Relaxed structures from a DFT study of SiCH3 adsorbed on Ni-terminated δ-Ni2Si(100) (axes b < a < c)

They can include metastable forms and reference structures, such as a clean host or a free molecule. Learned potentials proposed many of the starting structures, and made any amorphous part.

A slab (CH3Ni48Si25), relaxed in rev-vdW-DF2 with the first 32 atoms held:
77
Lattice="10.2355 0 0 -0.551 10.2207 0 0 0 22.5" pbc="T T F"
Ni 0.311 1.679 6
Ni 7.85 4.234 6
Ni 5.154 6.789 6
Ni 2.457 9.344 6
Ni 4.737 0.949 6.646
Ni 2.041 3.504 6.646
Ni 9.58 6.059 6.646
Ni 6.883 8.614 6.646
Si 9.008 0.055 6.872
Si 6.311 2.61 6.872
Si 3.615 5.165 6.872
Si 0.918 7.72 6.872
Si 2.542 1.332 7.232
Si -0.155 3.887 7.232
Si 7.384 6.443 7.232
Si 4.687 8.998 7.232
Ni 8.507 2.226 7.459
Ni 5.81 4.782 7.459
Ni 3.114 7.337 7.459
Ni 0.417 9.892 7.459
Ni 6.777 0.401 8.104
Ni 4.081 2.956 8.104
Ni 1.384 5.511 8.104
Ni 8.923 8.067 8.104
Ni 0.762 2.154 8.508
Ni 8.3 4.709 8.508
Ni 5.604 7.264 8.508
Ni 2.907 9.819 8.508
Ni 9.268 0.329 9.154
Ni 6.571 2.884 9.154
Ni 3.874 5.439 9.154
Ni 1.178 7.994 9.154
Si 2.302 3.776 9.328
Si 7.141 8.89 9.328
Si 9.845 6.339 9.378
Si 4.996 1.222 9.468
Si 8.732 2.471 9.79
Si 6.043 5.02 9.79
Si 3.352 7.565 9.777
Si 0.632 10.143 9.777
Ni 0.087 4.141 9.927
Ni 7.624 6.698 9.927
Ni 2.769 1.586 9.973
Ni 4.929 9.238 9.973
Ni 7.172 0.863 10.543
Ni 4.52 3.375 10.543
Ni 1.822 5.984 10.558
Ni 9.371 8.529 10.559
Ni 2.481 9.369 10.888
Ni 7.913 4.3 11.023
Ni 0.332 1.689 11.062
Ni 5.163 6.81 11.062
Ni 2.021 3.55 11.554
Ni 9.557 6.036 11.615
Ni 6.93 8.598 11.553
Ni 4.624 0.829 11.76
Ni 8.445 2.228 12.215
Ni 5.816 4.72 12.215
Si 9.002 0.019 12.262
Si 2.417 1.448 12.311
Si 6.193 2.485 12.317
Si -0.163 3.862 12.262
Si 3.58 5.157 12.262
Si 7.36 6.434 12.262
Ni 3.056 7.377 12.282
Si 4.809 8.88 12.31
Ni 0.46 9.837 12.283
Si 0.796 7.592 12.444
Ni 6.804 0.34 12.906
Ni 4.019 2.98 12.905
Ni 1.369 5.453 12.944
Ni 8.866 8.049 12.944
Si 2.537 9.429 13.272
C 2.732 9.632 15.142
H 3.029 0.435 15.447
H 3.76 9.399 15.45
H 2.041 8.928 15.632

A slab (CH3Ni48Si25), relaxed in rev-vdW-DF2 with the first 32 atoms held:
77
Lattice="10.2355 0 0 -0.551 10.2207 0 0 0 22.5" pbc="T T F"
Ni 0.311 1.679 6
Ni 7.85 4.234 6
Ni 5.154 6.789 6
Ni 2.457 9.344 6
Ni 4.737 0.949 6.646
Ni 2.041 3.504 6.646
Ni 9.58 6.059 6.646
Ni 6.883 8.614 6.646
Si 9.008 0.055 6.872
Si 6.311 2.61 6.872
Si 3.615 5.165 6.872
Si 0.918 7.72 6.872
Si 2.542 1.332 7.232
Si -0.155 3.887 7.232
Si 7.384 6.443 7.232
Si 4.687 8.998 7.232
Ni 8.507 2.226 7.459
Ni 5.81 4.782 7.459
Ni 3.114 7.337 7.459
Ni 0.417 9.892 7.459
Ni 6.777 0.401 8.104
Ni 4.081 2.956 8.104
Ni 1.384 5.511 8.104
Ni 8.923 8.067 8.104
Ni 0.762 2.154 8.508
Ni 8.3 4.709 8.508
Ni 5.604 7.264 8.508
Ni 2.907 9.819 8.508
Ni 9.268 0.329 9.154
Ni 6.571 2.884 9.154
Ni 3.874 5.439 9.154
Ni 1.178 7.994 9.154
Si 2.298 3.779 9.328
Si 7.144 8.886 9.328
Si 5.003 1.229 9.379
Si 9.838 6.332 9.467
Si 8.745 2.455 9.777
Si 6.025 5.032 9.777
Si 3.339 7.582 9.79
Si 0.649 10.13 9.79
Ni 2.782 1.587 9.927
Ni 4.93 9.252 9.927
Ni 0.086 4.128 9.973
Ni 7.611 6.696 9.973
Ni 1.778 5.973 10.543
Ni 9.362 8.485 10.544
Ni 7.215 0.873 10.559
Ni 4.528 3.419 10.558
Ni 7.874 4.259 10.888
Ni 2.52 9.411 11.023
Ni 0.321 1.7 11.062
Ni 5.174 6.8 11.062
Ni 4.715 0.925 11.616
Ni 2.087 3.487 11.554
Ni 6.864 8.66 11.553
Ni 9.466 5.939 11.759
Ni 3.052 7.339 12.215
Ni 0.422 9.83 12.215
Si 8.973 0.047 12.262
Si 2.517 1.323 12.262
Ni 8.449 2.267 12.282
Si -0.034 3.769 12.311
Ni 5.853 4.726 12.282
Si 3.608 5.13 12.262
Si 7.26 6.557 12.31
Si 0.8 7.596 12.317
Si 4.68 8.973 12.261
Si 6.189 2.481 12.446
Ni 6.763 0.342 12.944
Ni 4.023 2.938 12.944
Ni 1.41 5.451 12.905
Ni 8.861 8.089 12.906
Si 7.929 4.318 13.272
C 8.124 4.525 15.141
H 9.171 4.382 15.438
H 7.784 5.521 15.457
H 7.503 3.761 15.633

A slab (CH3Ni48Si25), relaxed in rev-vdW-DF2 with the first 32 atoms held:
77
Lattice="10.2355 0 0 -0.551 10.2207 0 0 0 22.5" pbc="T T F"
Ni 0.311 1.679 6
Ni 7.85 4.234 6
Ni 5.154 6.789 6
Ni 2.457 9.344 6
Ni 4.737 0.949 6.646
Ni 2.041 3.504 6.646
Ni 9.58 6.059 6.646
Ni 6.883 8.614 6.646
Si 9.008 0.055 6.872
Si 6.311 2.61 6.872
Si 3.615 5.165 6.872
Si 0.918 7.72 6.872
Si 2.542 1.332 7.232
Si -0.155 3.887 7.232
Si 7.384 6.443 7.232
Si 4.687 8.998 7.232
Ni 8.507 2.226 7.459
Ni 5.81 4.782 7.459
Ni 3.114 7.337 7.459
Ni 0.417 9.892 7.459
Ni 6.777 0.401 8.104
Ni 4.081 2.956 8.104
Ni 1.384 5.511 8.104
Ni 8.923 8.067 8.104
Ni 0.762 2.154 8.508
Ni 8.3 4.709 8.508
Ni 5.604 7.264 8.508
Ni 2.907 9.819 8.508
Ni 9.268 0.329 9.154
Ni 6.571 2.884 9.154
Ni 3.874 5.439 9.154
Ni 1.178 7.994 9.154
Si 2.277 3.753 9.281
Si 5.004 1.208 9.376
Si 9.824 6.34 9.375
Si 7.146 8.892 9.381
Si 6.066 5.041 9.75
Si 3.359 7.606 9.75
Si 8.719 2.481 9.808
Si 0.66 10.118 9.808
Ni 2.782 1.562 9.939
Ni 0.062 4.139 9.939
Ni 7.631 6.699 9.973
Ni 4.93 9.258 9.973
Ni 7.204 0.84 10.545
Ni 4.605 3.346 10.52
Ni 1.745 6.056 10.52
Ni 9.338 8.517 10.545
Ni 5.213 6.852 10.998
Ni 0.303 1.67 11.052
Ni 7.778 4.308 11.116
Ni 2.535 9.275 11.116
Ni 1.967 3.426 11.496
Si 3.571 5.119 11.547
Ni 4.687 0.98 11.639
Ni 9.614 6.011 11.639
Ni 6.877 8.609 11.622
Ni 8.438 2.226 12.226
Ni 0.42 9.823 12.226
Si 8.963 0.008 12.306
Si 2.512 1.321 12.281
Si 6.178 2.629 12.345
Si -0.165 3.857 12.281
Si 7.382 6.431 12.316
Si 0.944 7.588 12.345
Si 4.676 8.995 12.316
Ni 5.661 4.871 12.446
Ni 3.211 7.192 12.447
Ni 6.739 0.411 12.902
Ni 3.914 3.151 12.937
Ni 1.587 5.356 12.937
Ni 8.935 8.029 12.902
Si 3.738 5.297 13.941
C 4.208 5.787 15.705
H 4.956 6.593 15.663
H 4.639 4.925 16.233
H 3.321 6.147 16.245

A slab (CH3Ni48Si25), relaxed in rev-vdW-DF2 with the first 32 atoms held:
77
Lattice="10.2355 0 0 -0.551 10.2207 0 0 0 22.5" pbc="T T F"
Ni 0.311 1.679 6
Ni 7.85 4.234 6
Ni 5.154 6.789 6
Ni 2.457 9.344 6
Ni 4.737 0.949 6.646
Ni 2.041 3.504 6.646
Ni 9.58 6.059 6.646
Ni 6.883 8.614 6.646
Si 9.008 0.055 6.872
Si 6.311 2.61 6.872
Si 3.615 5.165 6.872
Si 0.918 7.72 6.872
Si 2.542 1.332 7.232
Si -0.155 3.887 7.232
Si 7.384 6.443 7.232
Si 4.687 8.998 7.232
Ni 8.507 2.226 7.459
Ni 5.81 4.782 7.459
Ni 3.114 7.337 7.459
Ni 0.417 9.892 7.459
Ni 6.777 0.401 8.104
Ni 4.081 2.956 8.104
Ni 1.384 5.511 8.104
Ni 8.923 8.067 8.104
Ni 0.762 2.154 8.508
Ni 8.3 4.709 8.508
Ni 5.604 7.264 8.508
Ni 2.907 9.819 8.508
Ni 9.268 0.329 9.154
Ni 6.571 2.884 9.154
Ni 3.874 5.439 9.154
Ni 1.178 7.994 9.154
Si 2.302 3.776 9.328
Si 7.141 8.89 9.328
Si 9.845 6.339 9.378
Si 4.996 1.222 9.467
Si 8.732 2.472 9.79
Si 6.043 5.02 9.79
Si 3.352 7.565 9.777
Si 0.632 10.143 9.777
Ni 0.087 4.141 9.927
Ni 7.624 6.698 9.927
Ni 2.769 1.586 9.973
Ni 4.929 9.238 9.974
Ni 7.172 0.863 10.543
Ni 4.52 3.375 10.544
Ni 1.822 5.984 10.559
Ni 9.371 8.529 10.558
Ni 2.481 9.37 10.888
Ni 7.913 4.301 11.023
Ni 0.332 1.689 11.062
Ni 5.163 6.81 11.062
Ni 2.022 3.55 11.553
Ni 9.557 6.036 11.616
Ni 6.93 8.598 11.554
Ni 4.624 0.829 11.76
Ni 8.445 2.229 12.215
Ni 5.816 4.72 12.215
Si 9.002 0.019 12.262
Si 2.417 1.447 12.31
Si 6.193 2.485 12.317
Si -0.162 3.862 12.262
Si 3.58 5.157 12.262
Si 7.36 6.434 12.262
Ni 3.056 7.377 12.282
Si 4.809 8.88 12.311
Ni 0.46 9.836 12.282
Si 0.797 7.592 12.446
Ni 6.804 0.341 12.905
Ni 4.019 2.979 12.906
Ni 1.369 5.453 12.944
Ni 8.866 8.049 12.944
Si 2.536 9.429 13.271
C 2.729 9.635 15.141
H 3.776 9.486 15.439
H 2.945 0.411 15.456
H 2.105 8.873 15.631

A slab (CH3Ni48Si25), relaxed in rev-vdW-DF2 with the first 32 atoms held:
77
Lattice="10.2355 0 0 -0.551 10.2207 0 0 0 22.5" pbc="T T F"
Ni 0.311 1.679 6
Ni 7.85 4.234 6
Ni 5.154 6.789 6
Ni 2.457 9.344 6
Ni 4.737 0.949 6.646
Ni 2.041 3.504 6.646
Ni 9.58 6.059 6.646
Ni 6.883 8.614 6.646
Si 9.008 0.055 6.872
Si 6.311 2.61 6.872
Si 3.615 5.165 6.872
Si 0.918 7.72 6.872
Si 2.542 1.332 7.232
Si -0.155 3.887 7.232
Si 7.384 6.443 7.232
Si 4.687 8.998 7.232
Ni 8.507 2.226 7.459
Ni 5.81 4.782 7.459
Ni 3.114 7.337 7.459
Ni 0.417 9.892 7.459
Ni 6.777 0.401 8.104
Ni 4.081 2.956 8.104
Ni 1.384 5.511 8.104
Ni 8.923 8.067 8.104
Ni 0.762 2.154 8.508
Ni 8.3 4.709 8.508
Ni 5.604 7.264 8.508
Ni 2.907 9.819 8.508
Ni 9.268 0.329 9.154
Ni 6.571 2.884 9.154
Ni 3.874 5.439 9.154
Ni 1.178 7.994 9.154
Si 4.996 1.222 9.342
Si 2.3 3.776 9.348
Si 9.839 6.333 9.323
Si 7.141 8.888 9.348
Si 8.73 2.467 9.787
Si 6.038 5.018 9.787
Si 3.337 7.577 9.794
Si 0.645 10.128 9.794
Ni 2.775 1.575 9.929
Ni 0.077 4.134 9.932
Ni 7.618 6.687 9.932
Ni 4.918 9.243 9.929
Ni 7.191 0.847 10.539
Ni 4.504 3.394 10.539
Ni 1.808 5.949 10.53
Ni 9.337 8.513 10.53
Ni 0.344 1.708 11.039
Ni 5.181 6.824 11.039
Ni 7.886 4.272 11.054
Ni 2.473 9.361 11.065
Ni 9.562 6.04 11.544
Ni 4.705 0.915 11.568
Ni 2.018 3.478 11.574
Ni 6.859 8.59 11.574
Ni 8.472 2.199 12.227
Ni 5.785 4.745 12.227
Si 2.515 1.301 12.256
Si 6.235 2.529 12.274
Si -0.163 3.841 12.253
Si 3.55 5.066 12.262
Si 7.339 6.432 12.254
Ni 3.1 7.278 12.257
Si 0.893 7.694 12.27
Si 4.657 8.969 12.256
Ni 0.359 9.875 12.257
Si 8.362 10.206 12.262
Ni 6.719 0.358 12.901
Ni 4.04 2.895 12.901
Ni 1.32 5.468 12.92
Ni 8.883 8.001 12.92
Si 9.827 6.32 14.017
H 8.405 4.803 15.314
C 9.129 5.583 15.609
H 9.922 5.118 16.21
H 8.604 6.346 16.2
